Relaxed structures from a DFT study of MoO2Br2 adsorbed on Mo(110) precovered with 3.6 C2H5 per nm²

They can include metastable forms and reference structures, such as a clean host or a free molecule. Learned potentials proposed many of the starting structures, and made any amorphous part.

A slab (Br2C8H20Mo65O2), relaxed in rev-vdW-DF2 with the first 32 atoms held:
97
Lattice="10.9074 0 0 -3.6358 10.2836 0 0 0 25" pbc="T T F"
Mo 0 0 6
Mo 2.727 0 6
Mo 5.454 0 6
Mo 8.181 0 6
Mo -0.909 2.571 6
Mo 1.818 2.571 6
Mo 4.545 2.571 6
Mo 7.272 2.571 6
Mo -1.818 5.142 6
Mo 0.909 5.142 6
Mo 3.636 5.142 6
Mo 6.363 5.142 6
Mo -2.727 7.713 6
Mo 0 7.713 6
Mo 2.727 7.713 6
Mo 5.454 7.713 6
Mo 0.909 1.285 8.226
Mo 3.636 1.285 8.226
Mo 6.363 1.285 8.226
Mo 9.089 1.285 8.226
Mo 0 3.856 8.226
Mo 2.727 3.856 8.226
Mo 5.454 3.856 8.226
Mo 8.181 3.856 8.226
Mo -0.909 6.427 8.226
Mo 1.818 6.427 8.226
Mo 4.545 6.427 8.226
Mo 7.272 6.427 8.226
Mo -1.818 8.998 8.226
Mo 0.909 8.998 8.226
Mo 3.636 8.998 8.226
Mo 6.363 8.998 8.226
Mo 5.46 0.019 10.426
Mo 1.819 2.584 10.435
Mo 4.582 2.629 10.379
Mo 9.994 2.554 10.444
Mo 8.177 7.717 10.447
Mo -0.93 10.253 10.449
Mo 8.176 0.006 10.458
Mo 7.3 2.566 10.486
Mo -1.814 5.145 10.485
Mo 0.909 5.131 10.457
Mo 3.632 5.168 10.481
Mo 6.369 5.159 10.47
Mo -0.009 7.704 10.506
Mo 2.728 7.708 10.459
Mo 5.447 7.712 10.497
Mo 7.269 10.276 10.504
Mo 3.689 1.375 12.453
Mo 0.014 3.814 12.591
Mo 8.153 3.844 12.624
Mo 5.468 3.898 12.585
Mo -0.918 6.415 12.633
Mo 7.276 6.437 12.62
Mo 0.909 8.959 12.639
Mo 3.504 8.99 12.599
Mo 6.409 8.979 12.602
Mo 6.348 1.231 12.689
Mo 0.86 1.329 12.669
Mo 2.781 3.817 12.704
Mo 1.78 6.324 12.693
Mo 4.46 6.485 12.707
Mo 9.056 1.235 12.751
Mo -1.808 9.057 12.786
O -0.243 8.857 14.317
O 1.22 0.221 14.351
C 7.003 4.636 14.398
C 0.163 5.463 14.404
C 3.262 7.377 14.44
Mo 3.148 0.518 14.551
H 9.045 2.017 14.584
H 0.001 4.33 14.561
H 5.898 4.395 14.571
H 1.273 5.491 14.613
H 7.034 5.773 14.566
C 5.589 10.019 14.552
H 5.199 6.307 14.679
H 3.204 8.481 14.668
H 2.252 7.069 14.789
H 6.488 9.398 14.806
H 4.702 9.507 14.939
C 9.34 1.087 15.225
Br 5.697 0.853 15.337
Br 2.816 3.084 15.335
C 4.331 6.705 15.29
H -1.586 6.308 15.461
H 10.36 1.31 15.557
H 8.778 4.006 15.561
C -0.51 6.135 15.62
C 7.684 4.058 15.657
H 7.301 3.047 15.846
H 3.943 5.844 15.849
H -0.057 7.119 15.795
H 4.829 7.412 15.973
H 8.621 1.187 16.052
H 7.462 4.672 16.548
H -0.396 5.518 16.529

A slab (Br2C8H20Mo65O2), relaxed in rev-vdW-DF2 with the first 32 atoms held:
97
Lattice="10.9074 0 0 -3.6358 10.2836 0 0 0 25" pbc="T T F"
Mo 0 0 6
Mo 2.727 0 6
Mo 5.454 0 6
Mo 8.181 0 6
Mo -0.909 2.571 6
Mo 1.818 2.571 6
Mo 4.545 2.571 6
Mo 7.272 2.571 6
Mo -1.818 5.142 6
Mo 0.909 5.142 6
Mo 3.636 5.142 6
Mo 6.363 5.142 6
Mo -2.727 7.713 6
Mo 0 7.713 6
Mo 2.727 7.713 6
Mo 5.454 7.713 6
Mo 0.909 1.285 8.226
Mo 3.636 1.285 8.226
Mo 6.363 1.285 8.226
Mo 9.089 1.285 8.226
Mo 0 3.856 8.226
Mo 2.727 3.856 8.226
Mo 5.454 3.856 8.226
Mo 8.181 3.856 8.226
Mo -0.909 6.427 8.226
Mo 1.818 6.427 8.226
Mo 4.545 6.427 8.226
Mo 7.272 6.427 8.226
Mo -1.818 8.998 8.226
Mo 0.909 8.998 8.226
Mo 3.636 8.998 8.226
Mo 6.363 8.998 8.226
Mo 1.816 2.578 10.431
Mo 4.579 2.611 10.37
Mo 9.99 2.566 10.448
Mo 2.73 7.702 10.448
Mo -0.939 10.248 10.446
Mo 10.881 0.004 10.519
Mo 7.299 2.563 10.467
Mo 0.918 5.137 10.459
Mo -1.8 5.164 10.465
Mo 3.638 5.159 10.466
Mo 6.369 5.156 10.463
Mo -2.721 7.709 10.464
Mo 0.002 7.71 10.509
Mo 5.446 7.72 10.492
Mo 1.834 10.281 10.451
Mo 4.545 10.28 10.482
Mo 3.672 1.339 12.447
Mo 0.072 3.833 12.583
Mo 8.214 3.809 12.599
Mo 5.463 3.859 12.577
Mo 1.794 6.346 12.612
Mo 7.234 6.397 12.6
Mo 3.617 9.016 12.614
Mo 6.351 8.985 12.646
Mo 0.809 1.34 12.674
Mo 6.298 1.305 12.677
Mo 2.742 3.799 12.678
Mo -0.967 6.385 12.682
Mo 4.527 6.382 12.7
Mo 0.979 8.923 12.692
Mo -1.783 9.056 12.729
Mo 9.025 1.328 12.801
O 1.131 0.145 14.297
O -0.267 8.845 14.298
C 0.252 5.527 14.375
C 5.7 5.464 14.409
C 5.161 9.655 14.429
Mo 3.061 0.495 14.534
H 8.38 3.836 14.596
H 1.275 5.948 14.647
H 3.857 6.772 14.616
H 4.107 9.252 14.621
H 8.625 0.462 14.666
C 8.536 2.699 14.686
H 0.349 4.444 14.657
H 5.742 4.361 14.667
H 6.717 5.849 14.711
H -1.651 6.698 14.672
H 7.572 2.379 15.108
C 4.602 6.13 15.225
Br 2.724 3.037 15.321
C -0.806 6.187 15.253
Br 5.567 0.806 15.351
H -0.271 2.603 15.403
H 6.513 8.167 15.361
C 6.037 9.135 15.592
H 3.958 5.391 15.716
C 9.605 2.535 15.78
H 6.855 9.84 15.783
H -1.332 5.452 15.878
H -0.394 7.001 15.862
H 4.992 6.843 15.961
H 9.51 1.551 16.261
H 5.445 9.014 16.516
H 9.48 3.285 16.582

A slab (Br2C8H20Mo65O2), relaxed in rev-vdW-DF2 with the first 32 atoms held:
97
Lattice="10.9074 0 0 -3.6358 10.2836 0 0 0 25" pbc="T T F"
Mo 0 0 6
Mo 2.727 0 6
Mo 5.454 0 6
Mo 8.181 0 6
Mo -0.909 2.571 6
Mo 1.818 2.571 6
Mo 4.545 2.571 6
Mo 7.272 2.571 6
Mo -1.818 5.142 6
Mo 0.909 5.142 6
Mo 3.636 5.142 6
Mo 6.363 5.142 6
Mo -2.727 7.713 6
Mo 0 7.713 6
Mo 2.727 7.713 6
Mo 5.454 7.713 6
Mo 0.909 1.285 8.226
Mo 3.636 1.285 8.226
Mo 6.363 1.285 8.226
Mo 9.089 1.285 8.226
Mo 0 3.856 8.226
Mo 2.727 3.856 8.226
Mo 5.454 3.856 8.226
Mo 8.181 3.856 8.226
Mo -0.909 6.427 8.226
Mo 1.818 6.427 8.226
Mo 4.545 6.427 8.226
Mo 7.272 6.427 8.226
Mo -1.818 8.998 8.226
Mo 0.909 8.998 8.226
Mo 3.636 8.998 8.226
Mo 6.363 8.998 8.226
Mo 8.204 0.006 10.434
Mo 7.287 2.619 10.442
Mo 0.883 5.126 10.441
Mo -0.002 7.699 10.435
Mo 2.73 7.697 10.449
Mo 1.778 10.237 10.399
Mo 10.888 0.016 10.476
Mo 4.545 2.548 10.457
Mo -0.9 2.574 10.525
Mo 1.823 2.573 10.499
Mo -1.794 5.141 10.46
Mo 3.628 5.135 10.485
Mo 6.368 5.155 10.461
Mo -2.734 7.738 10.479
Mo 5.443 7.718 10.474
Mo -0.934 10.281 10.469
Mo 6.414 1.19 12.478
Mo 2.702 3.906 12.628
Mo -0.937 6.432 12.613
Mo 1.864 6.435 12.585
Mo 7.285 6.491 12.567
Mo -1.749 8.993 12.592
Mo 3.614 8.95 12.6
Mo 0.86 9.072 12.61
Mo 9.046 1.243 12.74
Mo 0.877 1.265 12.698
Mo 3.679 1.326 12.707
Mo -0.015 3.902 12.705
Mo 8.133 3.898 12.748
Mo 5.424 3.975 12.686
Mo 6.301 9.018 12.696
Mo 4.508 6.493 12.751
O 4.028 2.97 14.017
O 6.712 3.952 14.315
H 1.924 7.183 14.399
C 6.266 7.155 14.442
C 3.082 7.343 14.427
C -2.824 9.948 14.422
Mo 5.934 2.119 14.534
C -1.082 4.864 14.465
H 1.162 1.909 14.603
H 5.367 6.474 14.605
H 5.808 8.172 14.641
H 3.113 8.487 14.558
H 0.872 3.801 14.671
H -1.124 5.985 14.658
H -2.018 9.196 14.695
H 8.85 4.501 14.848
H 7.144 9.501 14.804
C 1.043 0.948 15.212
Br 0.836 10.251 15.231
C 0.031 4.25 15.301
Br 8.31 1.356 15.429
H 8.108 7.343 15.63
H 7.334 5.736 15.707
C 7.144 6.816 15.664
H 1.989 0.916 15.77
H 0.202 1.163 15.884
H -0.338 3.444 15.947
H 0.573 5.005 15.891
H 3.522 5.736 15.857
C 3.394 6.83 15.853
H 4.305 7.29 16.259
H 2.571 7.082 16.543
H 6.64 7.1 16.606

A slab (Br2C8H20Mo65O2), relaxed in rev-vdW-DF2 with the first 32 atoms held:
97
Lattice="10.9074 0 0 -3.6358 10.2836 0 0 0 25" pbc="T T F"
Mo 0 0 6
Mo 2.727 0 6
Mo 5.454 0 6
Mo 8.181 0 6
Mo -0.909 2.571 6
Mo 1.818 2.571 6
Mo 4.545 2.571 6
Mo 7.272 2.571 6
Mo -1.818 5.142 6
Mo 0.909 5.142 6
Mo 3.636 5.142 6
Mo 6.363 5.142 6
Mo -2.727 7.713 6
Mo 0 7.713 6
Mo 2.727 7.713 6
Mo 5.454 7.713 6
Mo 0.909 1.285 8.226
Mo 3.636 1.285 8.226
Mo 6.363 1.285 8.226
Mo 9.089 1.285 8.226
Mo 0 3.856 8.226
Mo 2.727 3.856 8.226
Mo 5.454 3.856 8.226
Mo 8.181 3.856 8.226
Mo -0.909 6.427 8.226
Mo 1.818 6.427 8.226
Mo 4.545 6.427 8.226
Mo 7.272 6.427 8.226
Mo -1.818 8.998 8.226
Mo 0.909 8.998 8.226
Mo 3.636 8.998 8.226
Mo 6.363 8.998 8.226
Mo 5.466 0 10.436
Mo 1.827 2.587 10.435
Mo 4.586 2.616 10.375
Mo 2.723 7.7 10.433
Mo -0.938 10.251 10.445
Mo 8.172 -0.001 10.451
Mo 7.301 2.576 10.477
Mo 9.995 2.574 10.467
Mo -1.805 5.136 10.52
Mo 0.914 5.139 10.46
Mo 3.637 5.156 10.465
Mo 6.373 5.152 10.475
Mo -2.719 7.703 10.469
Mo -0.013 7.712 10.502
Mo 5.453 7.713 10.485
Mo 7.263 10.272 10.503
Mo 3.703 1.355 12.444
Mo 0.861 1.293 12.637
Mo 5.482 3.856 12.573
Mo 1.789 6.356 12.596
Mo 7.248 6.425 12.605
Mo 3.605 9.008 12.575
Mo 6.357 8.988 12.642
Mo 9.009 1.214 12.679
Mo 6.308 1.311 12.695
Mo 0.045 3.78 12.663
Mo 2.712 3.806 12.671
Mo 8.247 3.772 12.712
Mo -0.938 6.408 12.686
Mo 4.517 6.386 12.681
Mo 0.977 8.945 12.668
Mo -1.759 9.046 12.761
O 1.155 0.154 14.305
O -0.188 8.947 14.324
C 5.644 5.512 14.411
C 5.09 9.683 14.411
Mo 3.073 0.575 14.541
C 9.443 2.891 14.472
C 0.376 5.795 14.462
H 8.379 0.452 14.612
H 3.795 6.813 14.561
H 4.079 9.156 14.564
H 5.677 4.418 14.688
H 7.823 4.381 14.742
H 6.645 5.932 14.716
H 1.351 6.353 14.657
H -1.632 6.768 14.743
H 9.554 1.83 14.782
H -0.456 3.273 14.77
H 0.603 4.779 14.824
C 4.539 6.197 15.199
Br 5.596 1.027 15.339
C 8.349 3.552 15.302
C -0.716 6.423 15.326
Br 2.607 3.083 15.351
H 6.504 8.341 15.459
H 7.578 2.839 15.615
C 5.955 9.284 15.625
H 3.893 5.472 15.709
H -0.377 7.332 15.834
H 6.719 10.051 15.806
H 4.922 6.938 15.911
H -1.108 5.701 16.052
H 8.744 4.071 16.189
H 5.341 9.17 16.536

A slab (Br2C8H20Mo65O2), relaxed in rev-vdW-DF2 with the first 32 atoms held:
97
Lattice="10.9074 0 0 -3.6358 10.2836 0 0 0 25" pbc="T T F"
Mo 0 0 6
Mo 2.727 0 6
Mo 5.454 0 6
Mo 8.181 0 6
Mo -0.909 2.571 6
Mo 1.818 2.571 6
Mo 4.545 2.571 6
Mo 7.272 2.571 6
Mo -1.818 5.142 6
Mo 0.909 5.142 6
Mo 3.636 5.142 6
Mo 6.363 5.142 6
Mo -2.727 7.713 6
Mo 0 7.713 6
Mo 2.727 7.713 6
Mo 5.454 7.713 6
Mo 0.909 1.285 8.226
Mo 3.636 1.285 8.226
Mo 6.363 1.285 8.226
Mo 9.089 1.285 8.226
Mo 0 3.856 8.226
Mo 2.727 3.856 8.226
Mo 5.454 3.856 8.226
Mo 8.181 3.856 8.226
Mo -0.909 6.427 8.226
Mo 1.818 6.427 8.226
Mo 4.545 6.427 8.226
Mo 7.272 6.427 8.226
Mo -1.818 8.998 8.226
Mo 0.909 8.998 8.226
Mo 3.636 8.998 8.226
Mo 6.363 8.998 8.226
Mo 5.46 0.012 10.435
Mo 4.571 2.607 10.426
Mo 3.622 5.155 10.418
Mo 4.53 10.278 10.43
Mo 0.013 0.033 10.48
Mo 1.828 2.574 10.49
Mo 7.285 2.567 10.469
Mo 10.002 2.555 10.482
Mo -1.801 5.132 10.463
Mo 0.907 5.133 10.487
Mo 6.385 5.152 10.486
Mo -0.013 7.703 10.489
Mo 2.725 7.701 10.463
Mo 5.446 7.721 10.451
Mo 8.178 7.692 10.46
Mo -0.912 10.268 10.487
Mo 6.28 8.937 12.54
Mo 3.669 1.325 12.566
Mo 6.447 1.306 12.599
Mo 9.144 1.256 12.634
Mo 0.035 3.882 12.61
Mo 5.42 3.937 12.55
Mo 1.952 6.312 12.611
Mo 4.557 6.46 12.622
Mo 3.559 9.034 12.627
Mo 2.757 3.776 12.692
Mo 8.149 3.864 12.681
Mo -0.89 6.439 12.738
Mo 7.322 6.453 12.678
Mo 0.983 8.95 12.668
Mo -1.829 9.022 12.667
Mo 0.76 1.209 12.952
O -0.485 8.162 14.009
C 6.609 3.075 14.331
C 6.043 7.385 14.37
O -2.309 10.114 14.403
C 0.038 5.403 14.535
Mo -0.359 10.226 14.525
H 6.34 2.019 14.623
H 0.167 4.27 14.61
H 5.854 8.479 14.578
H 8.93 1.333 14.701
H 5.693 3.656 14.656
H 8.766 3.713 14.663
H 2.204 6.057 14.729
H 5.053 6.915 14.671
C 10.042 1.108 14.773
H 7.914 6.263 14.834
H 10.079 0.045 15.057
H -0.875 5.578 15.142
Br 2.253 9.619 15.133
Br 3.208 2.534 15.197
C 7.777 3.518 15.206
C 1.224 6.004 15.295
C 7.138 6.913 15.332
H 0.995 7.019 15.642
H 7.701 7.771 15.729
H -0.337 2.973 15.85
H 7.549 4.428 15.766
H 8.063 2.73 15.917
C -0.336 1.883 15.98
H 0.695 1.578 16.203
H 1.51 5.383 16.163
H 6.732 6.312 16.161
H 9.966 1.657 16.878

A slab (C8H20Mo64), relaxed in rev-vdW-DF2 with the first 32 atoms held:
92
Lattice="10.9074 0 0 -3.6358 10.2836 0 0 0 25" pbc="T T F"
Mo 0 0 6
Mo 2.727 0 6
Mo 5.454 0 6
Mo 8.181 0 6
Mo -0.909 2.571 6
Mo 1.818 2.571 6
Mo 4.545 2.571 6
Mo 7.272 2.571 6
Mo -1.818 5.142 6
Mo 0.909 5.142 6
Mo 3.636 5.142 6
Mo 6.363 5.142 6
Mo -2.727 7.713 6
Mo 0 7.713 6
Mo 2.727 7.713 6
Mo 5.454 7.713 6
Mo 0.909 1.285 8.226
Mo 3.636 1.285 8.226
Mo 6.363 1.285 8.226
Mo 9.089 1.285 8.226
Mo 0 3.856 8.226
Mo 2.727 3.856 8.226
Mo 5.454 3.856 8.226
Mo 8.181 3.856 8.226
Mo -0.909 6.427 8.226
Mo 1.818 6.427 8.226
Mo 4.545 6.427 8.226
Mo 7.272 6.427 8.226
Mo -1.818 8.998 8.226
Mo 0.909 8.998 8.226
Mo 3.636 8.998 8.226
Mo 6.363 8.998 8.226
Mo 4.538 2.55 10.425
Mo -2.717 7.713 10.448
Mo 2.738 7.713 10.45
Mo 10.881 0.011 10.489
Mo 1.812 2.567 10.457
Mo 7.284 2.565 10.471
Mo 9.993 2.567 10.453
Mo 0.905 5.144 10.457
Mo 3.643 5.148 10.468
Mo 6.366 5.145 10.452
Mo -1.802 5.163 10.453
Mo 0.012 7.712 10.472
Mo 5.45 7.709 10.482
Mo -0.917 10.279 10.464
Mo 1.82 10.278 10.475
Mo 4.555 10.274 10.482
Mo 0.901 1.317 12.609
Mo 3.63 1.28 12.616
Mo 6.293 1.332 12.578
Mo 2.769 3.787 12.568
Mo 8.217 3.792 12.588
Mo 0.064 3.881 12.604
Mo 5.44 3.863 12.61
Mo 1.788 6.413 12.603
Mo 7.234 6.377 12.593
Mo -1.816 9.019 12.566
Mo 0.928 9.019 12.603
Mo 3.658 9.031 12.63
Mo 6.377 8.991 12.639
Mo -0.934 6.435 12.693
Mo 4.517 6.391 12.679
Mo 9.084 1.33 12.79
C 5.686 5.473 14.401
C 0.304 5.613 14.397
C 5.23 9.676 14.444
H 8.06 3.713 14.588
H -1.556 6.885 14.62
H 8.729 0.473 14.7
C 8.359 2.607 14.663
H 5.748 4.369 14.657
H 0.352 4.525 14.686
H 6.706 5.865 14.695
H 1.339 5.999 14.658
H 3.872 6.782 14.68
H 4.18 9.278 14.667
H 7.408 2.161 15.02
C -0.738 6.343 15.232
C 4.593 6.106 15.258
H 6.62 8.149 15.26
H -0.506 2.789 15.477
C 6.184 9.126 15.529
H 3.943 5.34 15.704
H 7.026 9.819 15.665
C 9.378 2.569 15.818
H -0.3 7.156 15.828
H -1.315 5.66 15.873
H 4.991 6.766 16.042
H 9.409 1.574 16.287
H 5.671 9.005 16.502
H 9.113 3.286 16.617
